Relaxed structures: Fm-3m La(110) on Pnma LaYO3(100)

8 cells of La(110) on 3 of LaYO3(100), with [001] along [01-1]; the film is strained by −1.1% and −3.3% in the plane and +3.0% along its normal. The learned potential PET-MAD placed the film on the substrate, for up to three pairs of terminations. DFT then relaxed up to 6 Å on each side of the interface, with the rest of the substrate held and the rest of the film rigid, and the same atoms of each slab alone.

The strained slab of Fm-3m La(110) alone (La56), relaxed in r2SCAN+rVV10:
56
Lattice="5.8676 8.4871 0 -11.7352 8.4871 0 0 0 25.6" pbc="T T F"
La -0.711 2.124 7.298
La -6.587 6.352 7.306
La -0.578 7.253 7.287
La -6.435 11.517 7.295
La -3.702 4.113 7.534
La 2.459 5.281 7.516
La -9.575 8.363 7.525
La -3.408 9.523 7.519
La 2.283 8.957 9.064
La -0.635 11.14 9.076
La -3.58 13.207 9.071
La -6.506 15.387 9.075
La -3.566 6.858 9.291
La -9.434 11.097 9.285
La -0.628 4.743 9.46
La -6.504 8.981 9.464
La -0.519 1.34 10.805
La -6.383 5.58 10.812
La -0.804 8.181 10.784
La -6.674 12.422 10.788
La 2.136 6.022 11.041
La -3.73 10.267 11.038
La -3.48 3.466 11.053
La -9.35 7.709 11.054
La -0.699 4.771 12.849
La -3.632 6.892 12.849
La -6.566 9.014 12.849
La 2.235 9.014 12.849
La -9.5 11.136 12.849
La -0.699 11.136 12.849
La -3.632 13.258 12.849
La -6.566 15.38 12.849
La -0.691 1.586 14.714
La -3.625 3.708 14.714
La -6.559 5.83 14.714
La 2.243 5.83 14.714
La -9.492 7.951 14.714
La -0.691 7.951 14.714
La -3.625 10.073 14.714
La -6.558 12.195 14.714
La -0.7 4.758 16.661
La -3.634 6.879 16.661
La -6.568 9.001 16.661
La 2.234 9.001 16.661
La -9.501 11.123 16.661
La -0.7 11.123 16.661
La -3.634 13.245 16.661
La -6.568 15.367 16.661
La -0.703 1.572 18.327
La -3.636 3.694 18.327
La -6.57 5.816 18.327
La 2.231 5.816 18.327
La -9.504 7.938 18.327
La -0.703 7.938 18.327
La -3.636 10.059 18.327
La -6.57 12.181 18.327
